Relaxed structures from a DFT study of ZnMe2 adsorbed on amorphous HfO2 with 6.7 OH per nm²

They can include metastable forms and reference structures, such as a clean host or a free molecule. Learned potentials proposed many of the starting structures, and made any amorphous part.

A slab (C2H20Hf28O63Zn), relaxed in r2SCAN+rVV10 with the first 49 atoms held:
114
Lattice="11.0452 0 0 -0.3012 10.8186 0 0 0 34" pbc="T T F"
H 3.936 6.808 5
O 4.146 7.473 5.655
H 0.503 1.544 6.021
H 2.618 3.776 6.006
O 1.034 0.885 6.479
O 1.971 3.436 6.627
H 6.892 8.544 6.691
O 1.544 9.102 6.869
O 9.528 8.735 7.066
Hf 3.057 7.979 7.209
H 4.377 10.627 7.22
O 2.018 6.307 7.3
O 4.565 9.685 7.311
O 6.901 8.257 7.61
Hf -0.088 9.996 7.559
O 10.165 4.413 7.75
Hf 2.333 1.742 7.914
O 4.261 1.958 7.916
Hf 1.026 4.792 7.981
H 6.879 6.044 7.958
O 9.872 0.572 8.287
O 6.962 5.309 8.578
O 7.571 2.533 8.751
Hf 8.725 8.243 8.782
O 1.72 0.124 8.932
Hf 5.617 9.168 9.042
O 1.548 3.061 9.13
Hf 8.717 4.309 9.109
O 3.958 7.954 9.117
Hf 5.618 2.347 9.356
O 9.403 6.454 9.389
O 10.53 9.066 9.431
O 5.564 0.263 9.567
Hf 8.797 1.012 9.78
O 7.66 9.826 9.836
O 0.983 5.385 9.872
O 5.046 4.194 9.951
O 6.887 7.56 9.973
O 9.74 2.813 10.215
Hf 6.206 5.764 10.69
O 1.466 8.172 10.661
Hf 0.733 10.249 10.7
Hf -0.152 6.857 10.828
Hf 0.517 3.438 10.92
O 7.726 4.499 10.956
O 4.279 2.079 11.061
O 6.846 1.814 11.203
Hf 3.387 7.977 11.179
O 5.192 9.052 11.168
O 9.96 0.166 11.259
O 0.982 1.48 11.338
O 4.17 6.113 11.327
Hf 5.154 0.299 11.637
O 10.301 5.038 11.597
O 2.798 10.181 11.551
Hf 7.386 8.696 11.747
Hf 4.021 4.002 11.762
O 9.408 8.092 11.803
O 2.085 3.877 12.163
O 6.731 6.884 12.458
O 6.695 10.457 12.492
Hf 7.48 3.122 12.605
O 5.772 4.245 12.596
O 0.452 9.905 12.729
O 0.39 6.868 12.924
Hf 10.791 1.066 12.989
O -0.071 3.157 13.233
O 3.022 8.111 13.242
O 8.86 1.727 13.262
O 4.44 0.149 13.536
Hf 10.237 5.147 13.584
O 8.282 4.712 13.782
Hf 10.162 8.603 13.766
O 7.932 8.749 13.849
Hf 2.252 10.091 13.762
H 5.76 4.9 13.873
O 3.201 5.208 14.017
Hf 7.913 0.131 14.146
O 1.573 1.228 14.067
O 6.56 1.865 14.079
Hf 1.866 3.333 14.167
O 3.901 2.864 14.28
Hf 7.433 6.66 14.355
Hf 1.933 6.805 14.378
O 9.626 10.522 14.377
O 9.473 6.836 14.638
O 0.754 5.048 14.828
O 5.853 5.349 14.793
O 1.003 8.629 14.856
Hf 4.925 1.347 15.085
O 3.118 10.699 15.711
O 6.256 10.747 15.733
Hf 4.2 4.7 15.804
O 6.791 7.549 16.059
H 6.164 9.849 16.093
O 2.386 3.582 16.246
O 2.958 6.468 16.177
H 2.517 10.754 16.459
O 5.108 2.854 16.58
H 7.808 4.712 16.563
H 6.159 7.025 16.586
H 1.712 4.121 16.676
H 3.156 6.944 16.986
H 10.498 8.98 16.974
H 8.842 9.575 17.143
Zn 8.84 7.037 17.202
H 5.742 2.909 17.299
H 9.413 4.54 17.26
C 8.483 5.114 17.328
O 4.993 5.598 17.435
C 9.549 8.816 17.491
H 5.742 5.248 17.923
H 8.046 4.877 18.306
H 9.727 9.004 18.554

A slab (C2H20Hf28O63Zn), relaxed in r2SCAN+rVV10 with the first 49 atoms held:
114
Lattice="11.0452 0 0 -0.3012 10.8186 0 0 0 34" pbc="T T F"
H 3.936 6.808 5
O 4.146 7.473 5.655
H 0.503 1.544 6.021
H 2.618 3.776 6.006
O 1.034 0.885 6.479
O 1.971 3.436 6.627
H 6.892 8.544 6.691
O 1.544 9.102 6.869
O 9.528 8.735 7.066
Hf 3.057 7.979 7.209
H 4.377 10.627 7.22
O 2.018 6.307 7.3
O 4.565 9.685 7.311
O 6.901 8.257 7.61
Hf -0.088 9.996 7.559
O 10.165 4.413 7.75
Hf 2.333 1.742 7.914
O 4.261 1.958 7.916
Hf 1.026 4.792 7.981
H 6.879 6.044 7.958
O 9.872 0.572 8.287
O 6.962 5.309 8.578
O 7.571 2.533 8.751
Hf 8.725 8.243 8.782
O 1.72 0.124 8.932
Hf 5.617 9.168 9.042
O 1.548 3.061 9.13
Hf 8.717 4.309 9.109
O 3.958 7.954 9.117
Hf 5.618 2.347 9.356
O 9.403 6.454 9.389
O 10.53 9.066 9.431
O 5.564 0.263 9.567
Hf 8.797 1.012 9.78
O 7.66 9.826 9.836
O 0.983 5.385 9.872
O 5.046 4.194 9.951
O 6.887 7.56 9.973
O 9.74 2.813 10.215
Hf 6.206 5.764 10.69
O 1.466 8.172 10.661
Hf 0.733 10.249 10.7
Hf -0.152 6.857 10.828
Hf 0.517 3.438 10.92
O 7.726 4.499 10.956
O 4.279 2.079 11.061
O 6.846 1.814 11.203
Hf 3.387 7.977 11.179
O 5.192 9.052 11.168
O 9.97 0.157 11.253
O 4.174 6.113 11.329
O 0.997 1.474 11.355
Hf 5.162 0.302 11.633
O 10.292 5.041 11.588
O 2.796 10.168 11.55
Hf 7.386 8.701 11.746
Hf 4.023 4.004 11.768
O 9.409 8.094 11.79
O 2.09 3.869 12.165
O 6.734 6.893 12.471
O 6.686 10.455 12.502
Hf 7.475 3.125 12.611
O 5.769 4.239 12.611
O 0.452 9.915 12.737
O 0.388 6.868 12.914
Hf 10.785 1.069 12.98
O 8.852 1.701 13.214
O -0.072 3.156 13.185
O 3.028 8.108 13.244
O 4.42 0.173 13.515
Hf 10.22 5.146 13.575
O 8.275 4.701 13.786
Hf 10.165 8.587 13.752
O 7.964 8.778 13.834
Hf 2.263 10.058 13.756
H 5.798 4.865 13.929
O 3.215 5.193 14.013
O 6.57 1.862 14.102
Hf 7.918 0.134 14.153
O 1.511 1.219 14.163
Hf 1.85 3.326 14.174
O 3.885 2.844 14.31
Hf 7.419 6.692 14.377
Hf 1.936 6.782 14.371
O 9.652 10.531 14.445
O 9.46 6.834 14.614
O 0.755 5.045 14.801
O 5.885 5.308 14.847
O 0.998 8.598 14.843
Hf 4.926 1.316 15.093
H 9.523 2.797 15.282
O 3.139 10.649 15.685
O 6.242 10.692 15.707
Hf 4.191 4.668 15.81
O 6.628 7.661 15.937
H 6.148 9.762 15.993
O 2.954 6.452 16.166
C 9.921 2.533 16.262
O 2.356 3.58 16.252
Zn 0.067 0.986 16.402
H 2.533 10.664 16.437
H 6.045 7.163 16.53
O 5.055 2.804 16.607
H 10.373 3.432 16.695
H 1.678 4.12 16.674
H 9.055 2.3 16.896
H 3.137 6.915 16.987
H 0.932 9.566 16.994
H 5.528 2.817 17.44
O 4.914 5.537 17.485
C 0.629 10.472 17.52
H 5.639 5.212 18.02
H 1.78 0.065 18.079
H -0.099 10.172 18.281

A slab (C2H20Hf28O63Zn), relaxed in r2SCAN+rVV10 with the first 49 atoms held:
114
Lattice="11.0452 0 0 -0.3012 10.8186 0 0 0 34" pbc="T T F"
H 3.936 6.808 5
O 4.146 7.473 5.655
H 0.503 1.544 6.021
H 2.618 3.776 6.006
O 1.034 0.885 6.479
O 1.971 3.436 6.627
H 6.892 8.544 6.691
O 1.544 9.102 6.869
O 9.528 8.735 7.066
Hf 3.057 7.979 7.209
H 4.377 10.627 7.22
O 2.018 6.307 7.3
O 4.565 9.685 7.311
O 6.901 8.257 7.61
Hf -0.088 9.996 7.559
O 10.165 4.413 7.75
Hf 2.333 1.742 7.914
O 4.261 1.958 7.916
Hf 1.026 4.792 7.981
H 6.879 6.044 7.958
O 9.872 0.572 8.287
O 6.962 5.309 8.578
O 7.571 2.533 8.751
Hf 8.725 8.243 8.782
O 1.72 0.124 8.932
Hf 5.617 9.168 9.042
O 1.548 3.061 9.13
Hf 8.717 4.309 9.109
O 3.958 7.954 9.117
Hf 5.618 2.347 9.356
O 9.403 6.454 9.389
O 10.53 9.066 9.431
O 5.564 0.263 9.567
Hf 8.797 1.012 9.78
O 7.66 9.826 9.836
O 0.983 5.385 9.872
O 5.046 4.194 9.951
O 6.887 7.56 9.973
O 9.74 2.813 10.215
Hf 6.206 5.764 10.69
O 1.466 8.172 10.661
Hf 0.733 10.249 10.7
Hf -0.152 6.857 10.828
Hf 0.517 3.438 10.92
O 7.726 4.499 10.956
O 4.279 2.079 11.061
O 6.846 1.814 11.203
Hf 3.387 7.977 11.179
O 5.192 9.052 11.168
O 9.973 0.161 11.249
O 0.993 1.478 11.335
O 4.171 6.115 11.334
O 2.799 10.18 11.548
Hf 5.17 0.306 11.631
O 10.297 5.042 11.595
Hf 7.38 8.694 11.747
Hf 4.03 3.994 11.774
O 9.402 8.093 11.794
O 2.087 3.896 12.162
O 6.73 6.884 12.467
O 6.694 10.458 12.494
Hf 7.479 3.127 12.614
O 5.775 4.253 12.612
O 0.46 9.882 12.738
O 0.385 6.881 12.925
Hf 10.788 1.061 12.978
O 8.859 1.726 13.247
O -0.07 3.148 13.213
O 2.997 8.124 13.243
O 4.425 0.197 13.508
Hf 10.221 5.146 13.579
Hf 2.275 10.113 13.738
O 8.278 4.689 13.808
Hf 10.129 8.593 13.759
O 7.937 8.757 13.84
H 5.777 4.862 13.945
O 3.215 5.212 14.03
Hf 7.914 0.135 14.148
O 1.57 1.218 14.063
O 6.571 1.871 14.094
Hf 1.868 3.312 14.157
O 3.894 2.853 14.257
Hf 1.943 6.766 14.345
Hf 7.413 6.676 14.376
O 9.628 10.527 14.352
O 9.452 6.823 14.607
O 0.747 5.035 14.807
O 5.867 5.309 14.86
O 0.978 8.608 14.934
Hf 4.935 1.347 15.094
O 3.152 10.673 15.674
O 6.235 10.715 15.703
Hf 4.18 4.693 15.844
O 6.645 7.638 15.951
H 6.152 9.799 16.027
O 2.357 3.577 16.233
O 2.915 6.467 16.173
H 8.971 8.768 16.478
H 2.711 10.487 16.51
O 5.051 2.825 16.584
H 1.673 4.124 16.637
H 6.153 7.104 16.588
H 2.885 7.026 16.956
Zn 0.516 8.965 16.99
H 9.45 10.356 17.087
C 9.641 9.281 17.172
H 5.493 2.966 17.425
H 3.149 8.796 17.533
O 4.935 5.329 17.576
C 2.185 8.843 18.053
H 4.678 6 18.208
H 9.324 8.974 18.174
H 2.105 7.953 18.693
H 2.258 9.679 18.757

A slab (C2H20Hf28O63Zn), relaxed in r2SCAN+rVV10 with the first 49 atoms held:
114
Lattice="11.0452 0 0 -0.3012 10.8186 0 0 0 34" pbc="T T F"
H 3.936 6.808 5
O 4.146 7.473 5.655
H 0.503 1.544 6.021
H 2.618 3.776 6.006
O 1.034 0.885 6.479
O 1.971 3.436 6.627
H 6.892 8.544 6.691
O 1.544 9.102 6.869
O 9.528 8.735 7.066
Hf 3.057 7.979 7.209
H 4.377 10.627 7.22
O 2.018 6.307 7.3
O 4.565 9.685 7.311
O 6.901 8.257 7.61
Hf -0.088 9.996 7.559
O 10.165 4.413 7.75
Hf 2.333 1.742 7.914
O 4.261 1.958 7.916
Hf 1.026 4.792 7.981
H 6.879 6.044 7.958
O 9.872 0.572 8.287
O 6.962 5.309 8.578
O 7.571 2.533 8.751
Hf 8.725 8.243 8.782
O 1.72 0.124 8.932
Hf 5.617 9.168 9.042
O 1.548 3.061 9.13
Hf 8.717 4.309 9.109
O 3.958 7.954 9.117
Hf 5.618 2.347 9.356
O 9.403 6.454 9.389
O 10.53 9.066 9.431
O 5.564 0.263 9.567
Hf 8.797 1.012 9.78
O 7.66 9.826 9.836
O 0.983 5.385 9.872
O 5.046 4.194 9.951
O 6.887 7.56 9.973
O 9.74 2.813 10.215
Hf 6.206 5.764 10.69
O 1.466 8.172 10.661
Hf 0.733 10.249 10.7
Hf -0.152 6.857 10.828
Hf 0.517 3.438 10.92
O 7.726 4.499 10.956
O 4.279 2.079 11.061
O 6.846 1.814 11.203
Hf 3.387 7.977 11.179
O 5.192 9.052 11.168
O 9.959 0.16 11.263
O 0.978 1.476 11.335
O 4.171 6.115 11.329
O 2.798 10.182 11.548
Hf 5.161 0.305 11.632
O 10.3 5.041 11.597
Hf 7.373 8.697 11.742
Hf 4.026 4.004 11.766
O 9.399 8.09 11.779
O 2.089 3.869 12.16
O 6.729 6.885 12.468
O 6.691 10.46 12.489
Hf 7.479 3.124 12.616
O 5.772 4.243 12.608
O 0.455 9.894 12.732
O 0.385 6.885 12.925
Hf 10.79 1.06 12.988
O -0.071 3.151 13.229
O 2.993 8.115 13.242
O 8.861 1.723 13.259
O 4.438 0.161 13.523
Hf 10.222 5.152 13.581
Hf 10.133 8.59 13.726
O 8.28 4.695 13.804
O 7.942 8.762 13.826
Hf 2.263 10.106 13.752
H 5.794 4.862 13.926
O 3.205 5.201 14.007
Hf 7.912 0.131 14.143
O 1.581 1.225 14.051
O 6.564 1.863 14.093
Hf 1.867 3.329 14.166
O 3.905 2.86 14.307
Hf 7.413 6.69 14.379
Hf 1.941 6.78 14.376
O 9.628 10.513 14.388
O 9.454 6.84 14.613
O 0.751 5.046 14.807
O 5.881 5.305 14.844
O 0.977 8.628 14.909
Hf 4.929 1.323 15.097
O 3.117 10.684 15.697
O 6.243 10.698 15.706
Hf 4.198 4.67 15.818
O 6.631 7.656 15.944
H 6.149 9.771 16
O 3.023 6.488 16.132
O 2.361 3.594 16.243
H 0.761 0.616 16.408
H 2.472 10.776 16.413
H 6.052 7.165 16.545
O 5.06 2.8 16.613
H 1.686 4.121 16.687
H 0.177 6.36 16.917
H 3.073 6.883 17.006
Zn 0.541 8.925 17.082
C 0.772 0.044 17.338
H 5.458 2.795 17.485
O 4.9 5.5 17.514
C 0.299 7.094 17.717
H 10.875 0.256 17.856
H 1.553 0.455 17.989
H 5.586 5.152 18.084
H 10.437 7.056 18.329
H 1.118 6.757 18.362
